Relaxed structures: Ba0.5Sr0.5TiO3/SrZr0.25Ti0.75O3 on NdGaO3(001)

Each layer is strained to the substrate's lattice, and an alloy is one ordered cell. In a superlattice, the layers' middles were held while the interfaces relaxed.

A superlattice of the two layers (Ba5O72Sr19Ti21Zr3), relaxed in r2SCAN:
120
Lattice="5.47 0 0 0 5.47 0 0.0002 0.0004 48.3286" pbc="T T T"
O 5.467 5.468 1.947
Ba 2.736 0.003 1.964
Sr 0.005 2.744 1.98
O 2.733 2.732 1.99
Ti 0.002 0.005 4.014
O 1.349 1.377 3.983
O 4.13 1.389 3.983
Ti 2.738 2.739 3.953
O 1.337 4.078 3.981
O 4.118 4.09 3.982
O 0 0 5.992
Ba 2.735 0 5.999
Sr 0 2.736 6
O 2.734 2.735 6.008
Ti 0 0 8.016
O 1.347 1.388 8.016
O 4.123 1.388 8.016
Ti 2.735 2.735 8.016
O 1.347 4.082 8.016
O 4.123 4.082 8.016
O 0 0 10.02
Ba 2.735 0 10.02
Sr 0 2.735 10.02
O 2.735 2.735 10.02
Ti 0 0 12.024
O 1.347 1.388 12.024
O 4.123 1.388 12.024
Ti 2.735 2.735 12.024
O 1.347 4.082 12.024
O 4.123 4.082 12.024
O 0 0 14.028
Ba 2.735 0 14.028
Sr 0 2.735 14.028
O 2.735 2.735 14.028
Ti 0 0 16.005
O 1.338 1.391 16.032
O 4.121 1.38 16.031
O 1.349 4.09 16.031
O 4.132 4.079 16.031
Ti 2.735 2.735 16.059
O 0 0 18.043
Ba 2.735 0 18.034
Sr 0 2.735 18.017
O 2.735 2.735 18.018
O 4.158 1.425 20.045
O 1.312 4.044 20.045
Ti 0 5.47 19.999
O 1.406 1.331 20.065
Ti 2.735 2.735 20.103
O 4.064 4.139 20.065
O 0 0 21.989
Sr 2.735 0 21.972
Sr 0 2.734 21.961
O 2.735 2.735 22.033
Zr 0 0 24.054
O 3.743 1.105 24.079
O 1.106 1.727 24.082
Ti 2.735 2.735 24.121
O 4.365 3.743 24.082
O 1.728 4.366 24.08
O 2.736 2.735 26.115
O 0 0.001 26.165
Sr 2.736 0.001 26.168
Sr 0.001 2.735 26.168
Ti 0.001 0.001 28.105
O 1.482 1.258 28.116
O 4.213 1.482 28.116
Ti 2.736 2.736 28.132
O 1.258 3.989 28.115
O 3.989 4.214 28.116
O 0.001 0 30.067
Sr 2.735 0.001 30.057
Sr 0.001 2.736 30.057
O 2.735 2.736 30.111
Zr 0 0 32.153
O 3.744 1.104 32.153
O 1.104 1.726 32.153
Ti 2.735 2.735 32.153
O 4.366 3.744 32.153
O 1.726 4.366 32.153
O 0 0 34.242
O 2.735 2.735 34.199
Sr 2.735 0 34.252
Sr 0 2.735 34.252
Ti 0 0 36.197
O 1.48 1.256 36.197
O 4.215 1.48 36.197
Ti 2.735 2.735 36.197
O 1.255 3.99 36.197
O 3.99 4.215 36.197
Sr 2.735 0 38.142
Sr 0 2.735 38.142
O 0 0 38.152
O 2.735 2.735 38.195
O 3.74 1.105 40.245
O 1.105 1.729 40.247
Ti 2.735 2.735 40.216
O 4.365 3.741 40.246
O 1.729 4.365 40.247
Zr 5.469 0 40.271
O 5.468 0.002 42.35
O 2.736 2.734 42.311
Sr 2.735 0 42.367
Sr 0 2.734 42.368
O 1.492 1.247 44.317
O 4.223 1.494 44.319
Ti 2.738 2.738 44.253
O 1.245 3.978 44.312
O 3.974 4.227 44.315
Ti 0.003 0.001 44.362
Sr 2.738 0.008 46.302
Sr 0.004 2.742 46.315
O 2.731 2.735 46.303
O 5.468 5.463 46.287
O 4.052 1.311 48.244
Ti 2.743 2.75 48.222
Ti 0.006 0.017 48.318
O 1.303 1.415 48.269
O 4.158 4.03 48.272
O 1.397 4.129 48.252
